Relaxed surfaces of TeZr3Bi (P4/nmm)

Miller indices refer to the conventional cell with roughly a = 3.8 Å, c = 17.4 Å. A slab's termination, or an adsorbate's site, needn't be the most stable one. Unless it was free, the lattice is the bulk crystal's, which may come from another functional.

A (001) slab (4 Bi, 4 Te and 12 Zr atoms), relaxed in r2SCAN+rVV10:
20
Lattice="5.3878 0 0 0 5.3878 0 0 0 29.6077" pbc="T T F"
Te 2.694 1.347 7.47
Te 0 4.041 7.47
Zr 0 1.347 8.729
Zr 2.694 4.041 8.729
Zr 2.694 1.347 10.495
Zr 0 4.041 10.495
Zr 0 1.347 12.224
Zr 2.694 4.041 12.224
Bi 2.694 1.347 13.586
Bi 0 4.041 13.586
Bi 0 1.347 16.022
Bi 2.694 4.041 16.022
Zr 2.694 1.347 17.384
Zr 0 4.041 17.384
Zr 0 1.347 19.113
Zr 2.694 4.041 19.113
Zr 2.694 1.347 20.878
Zr 0 4.041 20.878
Te 0 1.347 22.137
Te 2.694 4.041 22.137

A (112) slab (12 Bi, 12 Te and 36 Zr atoms, net moment 0.2 μB), relaxed in r2SCAN+rVV10:
60
Lattice="5.3878 0 0 0 18.3952 0 0 0 29.7522" pbc="T T F"
Bi 4.041 10.203 7.011
Te 4.041 1.024 7.383
Zr 1.347 11.007 7.988
Zr 1.347 1.93 8.202
Bi 4.041 6.393 8.772
Zr 4.041 12.479 8.867
Zr 4.041 3.454 8.953
Te 4.041 15.37 9.007
Zr 1.347 5.158 9.115
Zr 1.347 14.167 9.146
Bi 1.347 8.782 9.909
Te 1.347 18.21 10.163
Zr 4.041 9.954 10.32
Zr 4.041 0.953 10.541
Zr 1.347 11.746 10.989
Zr 1.347 2.752 11.092
Zr 4.041 4.597 11.614
Zr 4.041 13.556 11.596
Bi 1.347 5.735 11.988
Te 1.347 14.67 11.968
Bi 4.041 7.977 12.557
Te 4.041 17.477 12.764
Zr 1.347 9.291 12.965
Zr 1.347 0.309 13.112
Zr 4.041 10.899 13.472
Zr 4.041 1.992 13.623
Zr 1.347 12.577 14.065
Zr 1.347 3.603 14.158
Te 4.041 13.76 14.482
Bi 4.041 4.886 14.576
Bi 1.347 7.197 15.176
Te 1.347 16.718 15.27
Zr 4.041 8.48 15.595
Zr 4.041 17.901 15.687
Zr 1.347 10.091 16.129
Zr 1.347 1.184 16.28
Zr 4.041 11.774 16.64
Zr 4.041 2.792 16.787
Te 1.347 13.001 16.988
Bi 1.347 4.106 17.195
Bi 4.041 6.348 17.764
Te 4.041 15.809 17.785
Zr 1.347 7.486 18.138
Zr 1.347 16.923 18.156
Zr 4.041 9.331 18.66
Zr 4.041 0.337 18.764
Zr 1.347 11.13 19.211
Zr 1.347 2.129 19.432
Te 4.041 12.268 19.589
Bi 4.041 3.301 19.843
Zr 4.041 6.925 20.638
Zr 4.041 16.311 20.606
Te 1.347 15.108 20.745
Zr 1.347 8.629 20.799
Zr 1.347 17.999 20.885
Bi 1.347 5.69 20.98
Zr 4.041 10.153 21.55
Zr 4.041 1.076 21.764
Te 1.347 11.059 22.37
Bi 1.347 1.88 22.741

A (112) slab (12 Bi, 12 Te and 36 Zr atoms), relaxed in r2SCAN+rVV10 with the first 30 atoms held:
60
Lattice="5.3878 0 0 0 18.3952 0 0 0 32.1574" pbc="T T F"
Bi 4.041 7.977 12.566
Te 4.041 17.453 12.652
Zr 1.347 0.236 13.013
Zr 1.347 9.281 12.966
Zr 4.041 1.948 13.537
Zr 4.041 10.924 13.469
Zr 1.347 3.591 14.04
Zr 1.347 12.636 13.993
Bi 4.041 4.895 14.44
Te 4.041 13.814 14.354
Bi 1.347 7.188 15.142
Te 1.347 16.664 15.227
Zr 4.041 8.492 15.541
Zr 4.041 17.842 15.588
Zr 1.347 10.135 16.045
Zr 1.347 1.159 16.113
Zr 4.041 2.802 16.616
Zr 4.041 11.847 16.569
Te 1.347 13.025 16.93
Bi 1.347 4.106 17.015
Bi 4.041 6.399 17.718
Te 4.041 15.875 17.803
Zr 1.347 7.703 18.117
Zr 1.347 17.053 18.164
Zr 4.041 9.346 18.621
Zr 4.041 0.37 18.688
Zr 1.347 11.058 19.145
Zr 1.347 2.013 19.192
Te 4.041 12.236 19.506
Bi 4.041 3.317 19.591
Te 4.041 0.988 7.286
Zr 1.347 1.902 8.106
Bi 4.041 6.357 8.648
Zr 4.041 3.424 8.839
Zr 1.347 5.156 9.003
Bi 1.347 9.158 9.583
Te 1.347 18.182 10.065
Zr 4.041 0.954 10.45
Zr 4.041 10.015 10.497
Zr 1.347 2.731 10.986
Zr 1.347 11.584 11.236
Te 1.347 14.465 11.4
Zr 4.041 4.585 11.492
Zr 4.041 13.273 11.551
Bi 1.347 5.752 11.851
Bi 1.347 5.542 20.306
Zr 4.041 16.416 20.607
Zr 4.041 6.71 20.665
Te 1.347 15.224 20.758
Zr 1.347 18.105 20.921
Zr 1.347 8.563 21.172
Zr 4.041 1.278 21.66
Zr 4.041 10.341 21.707
Te 1.347 11.507 22.093
Bi 1.347 2.137 22.574
Zr 1.347 6.138 23.154
Zr 4.041 7.87 23.319
Bi 4.041 4.937 23.509
Zr 1.347 9.392 24.052
Te 4.041 10.306 24.871

A (112) slab (16 Bi, 16 Te and 48 Zr atoms), relaxed in r2SCAN+rVV10 with the first 30 atoms held:
80
Lattice="5.3878 0 0 0 18.3952 0 0 0 37.3089" pbc="T T F"
Bi 1.347 7.188 15.142
Te 1.347 16.664 15.227
Zr 4.041 8.492 15.541
Zr 4.041 17.842 15.588
Zr 1.347 10.135 16.045
Zr 1.347 1.159 16.113
Zr 4.041 2.802 16.616
Zr 4.041 11.847 16.569
Te 1.347 13.025 16.93
Bi 1.347 4.106 17.015
Bi 4.041 6.399 17.718
Te 4.041 15.875 17.803
Zr 1.347 7.703 18.117
Zr 1.347 17.053 18.164
Zr 4.041 9.346 18.621
Zr 4.041 0.37 18.688
Zr 1.347 11.058 19.145
Zr 1.347 2.013 19.192
Te 4.041 12.236 19.506
Bi 4.041 3.317 19.591
Bi 1.347 5.61 20.294
Te 1.347 15.086 20.379
Zr 4.041 6.914 20.693
Zr 4.041 16.264 20.74
Zr 1.347 8.557 21.196
Zr 1.347 17.976 21.264
Zr 4.041 10.269 21.721
Zr 4.041 1.224 21.767
Te 1.347 11.447 22.082
Bi 1.347 2.528 22.167
Te 4.041 0.955 7.294
Zr 1.347 1.869 8.108
Bi 4.041 6.338 8.644
Zr 4.041 3.4 8.831
Zr 1.347 5.131 8.975
Bi 1.347 9.248 9.547
Te 1.347 18.172 10.087
Zr 4.041 0.944 10.459
Zr 4.041 10.078 10.502
Zr 1.347 2.733 10.979
Zr 1.347 11.578 11.343
Te 1.347 14.466 11.433
Zr 4.041 4.582 11.484
Zr 4.041 13.279 11.595
Bi 1.347 5.76 11.816
Bi 4.041 7.953 12.504
Te 4.041 17.442 12.672
Zr 1.347 9.122 12.879
Zr 1.347 0.266 13.03
Zr 4.041 1.972 13.519
Zr 4.041 10.924 13.495
Zr 1.347 3.619 14.012
Zr 1.347 12.73 14.054
Te 4.041 13.867 14.402
Bi 4.041 4.897 14.452
Bi 4.041 4.819 22.857
Te 4.041 14.244 22.907
Zr 1.347 6.097 23.297
Zr 1.347 15.381 23.255
Zr 4.041 7.744 23.789
Zr 4.041 17.187 23.814
Zr 1.347 9.45 24.279
Zr 1.347 0.594 24.43
Te 4.041 10.669 24.637
Bi 4.041 1.763 24.805
Bi 1.347 3.957 25.492
Zr 4.041 14.832 25.714
Zr 4.041 5.134 25.825
Te 1.347 13.645 25.875
Zr 1.347 16.533 25.966
Zr 1.347 6.984 26.331
Zr 4.041 18.033 26.807
Zr 4.041 8.772 26.85
Te 1.347 9.939 27.222
Bi 1.347 0.468 27.761
Zr 1.347 4.585 28.333
Zr 4.041 6.316 28.478
Bi 4.041 3.378 28.664
Zr 1.347 7.847 29.202
Te 4.041 8.761 30.015

A (113) slab (20 Bi, 20 Te and 60 Zr atoms, net moment 0.4 μB), relaxed in r2SCAN+rVV10 with the first 50 atoms held:
100
Lattice="5.3878 0 0 0 38.7128 0 0 0 29.7882" pbc="T T F"
Zr 4.041 11.881 12.337
Zr 1.347 31.238 12.337
Te 4.041 18.461 12.396
Te 1.347 37.818 12.396
Bi 4.041 5.777 12.497
Bi 1.347 25.133 12.497
Zr 4.041 0.225 12.91
Zr 1.347 19.581 12.91
Zr 1.347 13.508 13.085
Zr 4.041 32.864 13.085
Bi 1.347 7.956 13.498
Bi 4.041 27.312 13.498
Te 4.041 14.628 13.599
Te 1.347 33.984 13.599
Zr 1.347 1.851 13.658
Zr 4.041 21.208 13.658
Zr 4.041 9.195 14.068
Zr 1.347 28.552 14.068
Zr 4.041 3.413 14.375
Zr 1.347 22.769 14.375
Zr 1.347 10.756 14.785
Te 1.347 17.336 14.844
Zr 4.041 30.113 14.785
Te 4.041 36.693 14.844
Bi 1.347 4.652 14.945
Bi 4.041 24.008 14.945
Zr 4.041 18.456 15.358
Zr 1.347 37.813 15.358
Zr 4.041 12.383 15.532
Zr 1.347 31.74 15.532
Bi 4.041 6.831 15.946
Bi 1.347 26.188 15.946
Te 1.347 13.503 16.047
Te 4.041 32.859 16.047
Zr 4.041 0.727 16.106
Zr 1.347 20.083 16.106
Zr 1.347 8.07 16.515
Zr 4.041 27.427 16.515
Zr 1.347 2.288 16.823
Zr 4.041 21.644 16.823
Zr 4.041 9.632 17.233
Zr 1.347 28.988 17.233
Te 4.041 16.212 17.291
Te 1.347 35.568 17.291
Bi 4.041 3.527 17.392
Bi 1.347 22.883 17.392
Zr 1.347 17.331 17.806
Zr 4.041 36.688 17.806
Zr 1.347 11.258 17.98
Zr 4.041 30.615 17.98
Te 1.347 1.724 7.324
Bi 1.347 10.743 8.189
Bi 4.041 30.099 8.181
Zr 4.041 2.516 8.257
Zr 1.347 3.932 9.188
Zr 4.041 11.434 9.25
Zr 1.347 30.722 9.25
Bi 1.347 6.867 9.41
Zr 4.041 5.61 9.587
Te 1.347 20.031 9.749
Te 4.041 0.151 9.918
Zr 1.347 12.816 10.261
Zr 4.041 32.16 10.253
Zr 1.347 1.265 10.459
Zr 4.041 20.789 10.697
Zr 4.041 14.458 10.75
Te 1.347 15.67 10.759
Zr 1.347 33.8 10.752
Te 4.041 35.002 10.762
Bi 4.041 9.053 10.953
Bi 1.347 28.381 10.977
Zr 4.041 2.937 11.213
Zr 1.347 10.173 11.494
Zr 1.347 22.286 11.543
Zr 4.041 29.552 11.522
Zr 1.347 4.717 11.983
Zr 4.041 23.901 12.073
Zr 4.041 19.02 18.206
Te 4.041 12.433 18.508
Te 1.347 31.783 18.509
Zr 1.347 38.328 18.57
Zr 4.041 6.985 18.842
Zr 1.347 26.313 18.845
Bi 1.347 5.8 18.922
Zr 1.347 20.489 19.134
Bi 4.041 25.101 19.057
Zr 1.347 8.691 19.349
Zr 4.041 1.283 19.354
Zr 4.041 28.017 19.351
Bi 1.347 2.444 19.92
Te 4.041 34.531 20.131
Zr 1.347 35.742 20.143
Zr 4.041 10.134 20.221
Bi 4.041 21.184 20.183
Zr 1.347 29.482 20.214
Zr 4.041 37.38 20.641
Te 4.041 30.272 21.149
Te 1.347 10.934 21.157
Zr 1.347 0.104 21.647
Bi 4.041 0.734 22.705

A (113) slab (20 Bi, 20 Te and 60 Zr atoms, net moment 3.1 μB), relaxed in r2SCAN+rVV10 with the first 56 atoms held:
100
Lattice="5.3878 0 0 0 38.7128 0 0 0 30.8905" pbc="T T F"
Zr 4.041 11.881 12.337
Zr 1.347 31.238 12.337
Te 4.041 18.461 12.396
Te 1.347 37.818 12.396
Bi 4.041 5.777 12.497
Bi 1.347 25.133 12.497
Zr 4.041 0.225 12.91
Zr 1.347 19.581 12.91
Zr 1.347 13.508 13.085
Zr 4.041 32.864 13.085
Bi 1.347 7.956 13.498
Bi 4.041 27.312 13.498
Te 4.041 14.628 13.599
Te 1.347 33.984 13.599
Zr 1.347 1.851 13.658
Zr 4.041 21.208 13.658
Zr 4.041 9.195 14.068
Zr 1.347 28.552 14.068
Zr 4.041 3.413 14.375
Zr 1.347 22.769 14.375
Zr 1.347 10.756 14.785
Te 1.347 17.336 14.844
Zr 4.041 30.113 14.785
Te 4.041 36.693 14.844
Bi 1.347 4.652 14.945
Bi 4.041 24.008 14.945
Zr 4.041 18.456 15.358
Zr 1.347 37.813 15.358
Zr 4.041 12.383 15.532
Zr 1.347 31.74 15.532
Bi 4.041 6.831 15.946
Bi 1.347 26.188 15.946
Te 1.347 13.503 16.047
Te 4.041 32.859 16.047
Zr 4.041 0.727 16.106
Zr 1.347 20.083 16.106
Zr 1.347 8.07 16.515
Zr 4.041 27.427 16.515
Zr 1.347 2.288 16.823
Zr 4.041 21.644 16.823
Zr 4.041 9.632 17.233
Zr 1.347 28.988 17.233
Te 4.041 16.212 17.291
Te 1.347 35.568 17.291
Bi 4.041 3.527 17.392
Bi 1.347 22.883 17.392
Zr 1.347 17.331 17.806
Zr 4.041 36.688 17.806
Zr 1.347 11.258 17.98
Zr 4.041 30.615 17.98
Bi 1.347 5.706 18.394
Bi 4.041 25.063 18.394
Te 4.041 12.378 18.495
Te 1.347 31.735 18.495
Zr 4.041 18.958 18.553
Zr 1.347 38.315 18.553
Te 1.347 1.72 7.325
Bi 1.347 10.733 8.2
Zr 4.041 2.5 8.26
Zr 1.347 3.931 9.186
Zr 4.041 11.433 9.258
Bi 1.347 6.866 9.406
Zr 4.041 5.607 9.587
Te 1.347 20.032 9.747
Te 4.041 0.135 9.925
Zr 1.347 12.818 10.259
Zr 1.347 1.266 10.459
Zr 4.041 14.457 10.746
Zr 4.041 20.784 10.693
Bi 1.347 28.841 10.699
Te 1.347 15.673 10.763
Bi 4.041 9.051 10.961
Zr 4.041 2.932 11.215
Zr 1.347 10.175 11.509
Zr 1.347 22.285 11.547
Zr 4.041 29.693 11.741
Zr 1.347 4.702 11.979
Zr 4.041 23.904 12.061
Zr 1.347 26.292 18.829
Zr 4.041 6.781 18.912
Zr 1.347 20.503 19.15
Zr 4.041 27.911 19.344
Zr 4.041 1.308 19.382
Zr 1.347 8.551 19.676
Bi 1.347 2.432 19.929
Te 4.041 34.522 20.127
Zr 1.347 35.739 20.145
Bi 4.041 21.355 20.192
Zr 1.347 29.412 20.198
Zr 4.041 10.217 20.432
Zr 4.041 37.377 20.631
Te 1.347 11.348 20.966
Te 4.041 30.164 21.144
Zr 1.347 5.876 21.304
Bi 4.041 4.617 21.484
Zr 1.347 0.05 21.633
Zr 4.041 7.552 21.705
Zr 1.347 8.983 22.631
Bi 4.041 0.75 22.691
Te 4.041 9.763 23.566

A (111) slab (16 Bi, 16 Te and 48 Zr atoms), relaxed in r2SCAN+rVV10 with the first 32 atoms held:
80
Lattice="5.3878 0 0 0 35.5872 0 0 0 25.2002" pbc="T T F"
Zr 4.041 4.053 10.62
Zr 1.347 21.847 10.62
Zr 1.347 5.752 10.881
Zr 4.041 23.545 10.881
Bi 4.041 7.1 11.087
Bi 1.347 24.893 11.087
Bi 1.347 9.47 11.45
Bi 4.041 27.264 11.45
Zr 4.041 10.819 11.657
Zr 1.347 28.612 11.657
Zr 1.347 12.517 11.917
Zr 4.041 30.311 11.917
Zr 4.041 14.287 12.188
Zr 1.347 32.08 12.188
Te 1.347 15.505 12.374
Te 4.041 33.298 12.374
Te 1.347 0.658 12.826
Te 4.041 18.451 12.826
Zr 4.041 1.876 13.012
Zr 1.347 19.669 13.012
Zr 1.347 3.645 13.283
Zr 4.041 21.439 13.283
Zr 4.041 5.344 13.543
Zr 1.347 23.137 13.543
Bi 1.347 6.692 13.75
Bi 4.041 24.485 13.75
Bi 4.041 9.063 14.113
Bi 1.347 26.856 14.113
Zr 1.347 10.411 14.32
Zr 4.041 28.204 14.32
Zr 4.041 12.109 14.58
Zr 1.347 29.903 14.58
Te 1.347 1.728 7.202
Te 4.041 19.522 7.202
Zr 4.041 2.741 7.9
Bi 1.347 7.284 7.871
Zr 1.347 20.535 7.9
Bi 4.041 25.077 7.871
Zr 1.347 4.376 8.326
Zr 4.041 6.13 8.34
Bi 4.041 10.237 8.298
Zr 4.041 22.17 8.326
Zr 1.347 23.924 8.34
Bi 1.347 28.031 8.298
Zr 1.347 11.193 9.106
Zr 4.041 28.986 9.106
Te 4.041 15.74 9.32
Te 1.347 33.534 9.32
Zr 4.041 12.869 9.591
Zr 1.347 30.662 9.591
Zr 1.347 14.574 9.674
Zr 4.041 32.368 9.674
Te 4.041 0.992 10.181
Te 1.347 18.786 10.181
Zr 1.347 2.201 10.363
Zr 4.041 19.995 10.363
Zr 1.347 13.961 14.838
Zr 4.041 31.755 14.838
Te 4.041 15.17 15.019
Te 1.347 32.964 15.019
Zr 1.347 1.588 15.526
Zr 4.041 19.382 15.526
Zr 4.041 3.293 15.609
Zr 1.347 21.087 15.609
Te 4.041 0.422 15.88
Te 1.347 18.216 15.88
Zr 1.347 4.969 16.095
Zr 4.041 22.763 16.095
Bi 4.041 5.925 16.903
Zr 4.041 10.032 16.861
Zr 1.347 11.786 16.874
Bi 1.347 23.718 16.903
Zr 1.347 27.826 16.861
Zr 4.041 29.58 16.874
Bi 1.347 8.878 17.329
Zr 4.041 13.421 17.3
Bi 4.041 26.672 17.329
Zr 1.347 31.215 17.3
Te 1.347 14.434 17.998
Te 4.041 32.228 17.998

A (110) slab (8 Bi, 8 Te and 24 Zr atoms), relaxed in r2SCAN+rVV10 with the first 20 atoms held:
40
Lattice="5.3878 0 0 0 17.5885 0 0 0 23.0817" pbc="T T F"
Te 4.041 1.49 10.194
Zr 1.347 2.723 10.194
Zr 4.041 4.513 10.194
Zr 1.347 6.231 10.194
Bi 4.041 7.595 10.194
Bi 1.347 9.993 10.194
Zr 4.041 11.357 10.194
Zr 1.347 13.075 10.194
Zr 4.041 14.866 10.194
Te 1.347 16.098 10.194
Te 1.347 1.49 12.888
Zr 4.041 2.723 12.888
Zr 1.347 4.513 12.888
Zr 4.041 6.231 12.888
Bi 1.347 7.595 12.888
Bi 4.041 9.993 12.888
Zr 1.347 11.357 12.888
Zr 4.041 13.075 12.888
Zr 1.347 14.866 12.888
Te 4.041 16.098 12.888
Bi 1.347 7.321 6.973
Bi 4.041 10.267 6.973
Te 1.347 1.717 7.155
Te 4.041 15.871 7.155
Zr 4.041 6.243 7.618
Zr 1.347 11.346 7.618
Zr 4.041 2.82 7.669
Zr 1.347 14.769 7.669
Zr 1.347 4.52 7.84
Zr 4.041 13.068 7.84
Zr 4.041 4.521 15.242
Zr 1.347 13.068 15.242
Zr 1.347 2.82 15.412
Zr 4.041 14.769 15.412
Zr 1.347 6.243 15.464
Zr 4.041 11.346 15.464
Te 4.041 1.718 15.927
Te 1.347 15.871 15.927
Bi 4.041 7.321 16.109
Bi 1.347 10.267 16.109

A (102) slab (16 Bi, 16 Te and 48 Zr atoms, net moment 4.5 μB), relaxed in r2SCAN+rVV10 with the first 30 atoms held:
80
Lattice="7.6195 0 0 0 19.168 0 0 0 29.12" pbc="T T F"
Zr 0.952 0.734 12.197
Zr 4.762 0.734 12.197
Bi 2.857 6.52 12.628
Bi 6.667 6.52 12.628
Zr 0.952 11.748 12.817
Zr 4.762 11.748 12.817
Zr 2.857 17.502 13.234
Zr 6.667 17.502 13.234
Bi 0.952 3.562 13.423
Bi 4.762 3.562 13.423
Zr 2.857 9.348 13.853
Zr 6.667 9.348 13.853
Te 0.952 15.614 14.492
Te 4.762 15.614 14.492
Zr 2.857 1.553 14.628
Zr 6.667 1.553 14.628
Zr 0.952 7.014 14.918
Zr 4.762 7.014 14.918
Te 2.857 12.121 15.055
Te 6.667 12.121 15.055
Zr 0.952 18.387 15.693
Zr 4.762 18.387 15.693
Bi 2.857 5.005 16.124
Bi 6.667 5.005 16.124
Zr 0.952 10.233 16.313
Zr 4.762 10.233 16.313
Zr 2.857 15.987 16.729
Zr 6.667 15.987 16.729
Bi 0.952 2.047 16.918
Bi 4.762 2.047 16.918
Te 2.862 12.211 7.519
Te 6.668 12.22 7.529
Te 1.064 18.988 7.534
Zr 6.664 4.691 7.973
Zr 0.946 10.108 8.07
Zr 4.77 10.106 8.062
Bi 6.664 7.959 8.774
Zr 0.715 2.275 8.92
Bi 2.863 8.042 8.862
Zr 5.015 2.159 9.016
Zr 0.969 13.007 9.585
Zr 4.752 13.016 9.588
Bi 4.55 5.091 9.764
Bi 1.102 5.151 9.841
Zr 6.694 18.994 9.819
Zr 2.859 19.119 9.846
Zr 6.667 10.796 10.429
Zr 2.867 10.811 10.451
Te 4.756 17.127 10.919
Te 0.974 17.097 11.002
Zr 2.853 3.049 11.149
Zr 6.64 3.258 11.203
Zr 0.95 8.395 11.228
Zr 4.765 8.413 11.243
Te 6.67 13.686 11.645
Te 2.86 13.694 11.66
Zr 2.867 7.826 17.343
Zr 6.654 7.828 17.326
Zr 6.718 0.219 18.28
Zr 4.757 5.333 18.387
Zr 0.96 5.428 18.401
Te 4.88 14.468 18.358
Te 2.848 10.682 18.57
Te 6.677 10.686 18.552
Te 0.82 14.513 18.569
Zr 4.366 17.491 18.647
Zr 1.356 17.406 18.835
Zr 2.791 1.098 18.997
Zr 0.933 8.683 19.585
Zr 4.777 8.74 19.595
Bi 6.797 3.64 20.257
Zr 3.03 15.099 20.316
Bi 2.797 3.705 20.446
Zr 6.594 6.537 20.447
Zr 2.913 6.572 20.448
Zr 6.326 16.467 20.405
Bi 5.081 0.322 20.91
Bi 0.678 0.133 21.055
Zr 3.057 17.548 21.498
Te 4.661 15.376 22.668

A (312) slab (20 Bi, 20 Te and 60 Zr atoms), relaxed in r2SCAN+rVV10 with the first 40 atoms held:
100
Lattice="12.0476 0 0 -4.819 17.7528 0 0 0 28.5842" pbc="T T F"
Bi 1.205 9.078 12.068
Te -1.205 17.666 12.107
Zr 7.229 7.727 12.253
Zr 4.819 16.445 12.274
Zr 1.205 6.025 12.486
Zr -1.205 14.671 12.517
Zr 7.229 4.251 12.729
Zr 4.819 12.969 12.751
Te 1.205 3.03 12.896
Bi -1.205 11.618 12.936
Te 7.229 0.077 13.301
Bi 4.819 9.242 13.261
Zr -1.205 7.89 13.446
Zr -3.614 16.609 13.468
Zr 4.819 6.188 13.68
Zr 2.41 14.835 13.711
Zr 10.843 4.415 13.923
Zr 8.433 13.133 13.944
Te 4.819 3.194 14.09
Bi 2.41 11.781 14.129
Te 10.843 0.24 14.494
Bi 8.433 9.405 14.455
Zr 2.41 8.054 14.64
Zr 0 16.772 14.662
Zr 8.433 6.352 14.873
Zr 6.024 14.998 14.905
Zr 2.41 4.578 15.116
Zr 0 13.296 15.138
Te 8.433 3.357 15.283
Bi 6.024 11.945 15.323
Bi 0 9.569 15.648
Te 2.41 0.404 15.688
Zr 6.024 8.218 15.834
Zr 3.614 16.936 15.855
Zr 0 6.515 16.067
Zr -2.41 15.162 16.098
Zr 6.024 4.742 16.31
Zr 3.614 13.46 16.331
Te 0 3.521 16.477
Bi -2.41 12.108 16.517
Zr 2.577 15.024 7.913
Bi 2.208 8.655 8.079
Zr 2.284 11.925 8.217
Te -0.065 16.637 8.223
Bi 5.039 7.676 8.306
Te 2.248 2.996 8.959
Bi -0.425 11.074 9.033
Zr 5.939 15.485 9.024
Zr 2.547 5.792 9.202
Zr 5.892 12.751 9.168
Zr 0.135 14.012 9.363
Te 3.615 17.191 9.625
Zr -0.023 7.516 9.928
Bi 9.039 8.163 9.912
Zr -2.315 15.961 9.994
Te 6.037 2.966 10.321
Zr 5.95 5.792 10.359
Zr -2.452 12.771 10.425
Zr 3.448 14.222 10.43
Zr 0.101 4.122 10.479
Bi 3.776 11.097 10.498
Te 7.3 17.42 10.801
Zr 3.615 7.777 11.067
Zr 1.204 16.327 11.072
Te 9.66 2.989 11.488
Zr 3.6 4.041 11.541
Bi 7.235 11.406 11.524
Zr 9.727 5.9 11.609
Zr 1.2 12.488 11.586
Zr 7.204 14.499 11.582
Zr 3.639 6.688 17.002
Zr 9.643 8.699 16.998
Zr 1.115 15.286 16.975
Zr 7.243 17.147 17.043
Te 6.002 0.444 17.096
Bi 3.608 9.78 17.06
Zr 9.639 4.859 17.512
Zr 7.228 13.41 17.517
Te 3.542 3.767 17.783
Bi 7.067 10.089 18.086
Zr -1.306 17.065 18.105
Zr 7.394 6.965 18.154
Zr 1.247 8.416 18.16
Zr 4.894 15.396 18.225
Te 9.625 0.469 18.263
Zr 1.11 5.226 18.59
Bi 1.799 13.019 18.667
Zr -1.184 13.671 18.657
Te 7.227 3.995 18.959
Zr -1.34 7.174 19.221
Zr 4.951 8.435 19.416
Zr -3.754 15.395 19.382
Te 1.366 0.438 19.626
Zr 4.904 5.7 19.561
Bi -0.781 10.112 19.553
Bi 5.801 13.508 20.276
Te -1.14 4.548 20.361
Zr 8.558 9.261 20.367
Bi 8.633 12.532 20.505
Zr 8.266 6.162 20.671

A (310) slab (20 Bi, 20 Te and 60 Zr atoms), relaxed in r2SCAN+rVV10 with the first 30 atoms held:
100
Lattice="12.0476 0 0 0 17.5885 0 0 0 27.0476" pbc="T T F"
Te 10.843 1.49 12.319
Zr 4.819 2.723 12.319
Zr 10.843 4.513 12.319
Zr 4.819 6.231 12.319
Bi 10.843 7.595 12.319
Bi 4.819 9.993 12.319
Zr 10.843 11.357 12.319
Zr 4.819 13.075 12.319
Zr 10.843 14.866 12.319
Te 4.819 16.098 12.319
Te 2.41 1.49 13.524
Zr 8.433 2.723 13.524
Zr 2.41 4.513 13.524
Zr 8.433 6.231 13.524
Bi 2.41 7.595 13.524
Bi 8.433 9.993 13.524
Zr 2.41 11.357 13.524
Zr 8.433 13.075 13.524
Zr 2.41 14.866 13.524
Te 8.433 16.098 13.524
Te 6.024 1.49 14.729
Zr 0 2.723 14.729
Zr 6.024 4.513 14.729
Zr 0 6.231 14.729
Bi 6.024 7.595 14.729
Bi 0 9.993 14.729
Zr 6.024 11.357 14.729
Zr 0 13.075 14.729
Zr 6.024 14.866 14.729
Te 0 16.098 14.729
Bi 2.237 9.853 7.116
Te 2.241 15.549 7.202
Bi 5.099 10.801 7.294
Zr 2.3 6.628 7.69
Zr 2.586 3.496 7.803
Zr 2.551 12.822 7.84
Te 11.986 1.953 8.339
Bi 11.636 7.592 8.377
Te 6.032 15.763 8.529
Zr 5.884 5.907 8.737
Bi 9.018 10.619 8.824
Zr 12.012 11.232 8.783
Zr 0.105 14.656 8.87
Zr 5.931 3.17 8.956
Zr 5.986 12.984 9.044
Zr 0.14 4.719 9.092
Te 9.676 15.946 9.712
Te 3.611 1.586 9.8
Bi 3.78 7.756 9.84
Zr 3.608 14.888 9.909
Zr 9.727 2.881 9.994
Zr 9.609 6.108 9.989
Zr 3.58 11.116 9.968
Zr 3.449 4.651 10.189
Zr 9.686 13.076 10.245
Bi 7.235 7.597 10.873
Te 7.294 1.542 11.003
Zr 1.203 2.669 11.109
Zr 1.202 6.533 11.1
Bi 1.137 9.929 11.128
Zr 7.237 11.214 11.142
Zr 1.218 13.033 11.085
Zr 7.226 14.938 11.112
Te 1.223 16.099 11.104
Zr 7.208 4.547 11.368
Zr 3.635 13.042 15.679
Te 9.62 1.489 15.942
Zr 3.617 2.65 15.936
Zr 3.606 6.373 15.905
Bi 9.706 7.659 15.919
Zr 9.641 11.055 15.948
Zr 9.64 14.921 15.938
Zr 9.624 4.555 15.962
Te 3.549 16.048 16.044
Bi 3.608 9.993 16.174
Zr 1.157 4.512 16.803
Zr 7.394 12.938 16.859
Zr 7.235 2.698 17.138
Zr 7.263 6.472 17.079
Zr 1.233 11.48 17.059
Zr 1.116 14.708 17.054
Bi 7.063 9.833 17.208
Te 7.232 16.004 17.247
Te 1.166 1.643 17.336
Zr 4.859 4.603 18.003
Zr 10.702 12.87 17.955
Zr 4.911 14.42 18.092
Zr 10.737 2.932 18.177
Bi 1.818 6.976 18.215
Zr 10.873 6.354 18.265
Zr 4.959 11.683 18.31
Te 4.809 1.824 18.519
Bi 11.253 9.998 18.672
Te 10.904 15.636 18.708
Zr 8.288 4.765 19.207
Zr 8.256 14.094 19.245
Zr 8.542 10.962 19.358
Te 8.601 2.037 19.845
Bi 5.74 6.789 19.75
Bi 8.602 7.734 19.931
